Relaxed crystal structures

Mg4CdS5 (I-4m2), relaxed in r2SCANh:
{"group": "I-4m2", "cell": {"a": 4.033, "c": 28.445}, "sites": [["Mg", "4e", 0, 0, 0.2009], ["Mg", "4e", 0, 0, 0.3974], ["Cd", "2a", 0, 0, 0], ["S", "2c", 0, 0.5, 0.25], ["S", "4f", 0, 0.5, 0.0539], ["S", "4f", 0, 0.5, 0.6517]]}

MgS (P63mc), relaxed in r2SCANh:
{"group": "P6_3mc", "cell": {"a": 4.027, "c": 6.445}, "sites": [["Mg", "2b", "1/3", "2/3", 0], ["S", "2b", "1/3", "2/3", 0.3809]]}

MgS (P42/mnm), relaxed in r2SCANh:
{"group": "P4_2/mnm", "cell": {"a": 6.816, "c": 4.062}, "sites": [["Mg", "4f", 0.1735, 0.1735, 0], ["S", "4g", 0.1882, 0.8118, 0]]}

MgS (P63mc), relaxed in r2SCANh:
{"group": "P6_3mc", "cell": {"a": 4.014, "c": 12.981}, "sites": [["Mg", "2a", 0, 0, 0], ["Mg", "2b", "1/3", "2/3", 0.2509], ["S", "2a", 0, 0, 0.1892], ["S", "2b", "1/3", "2/3", 0.4394]]}
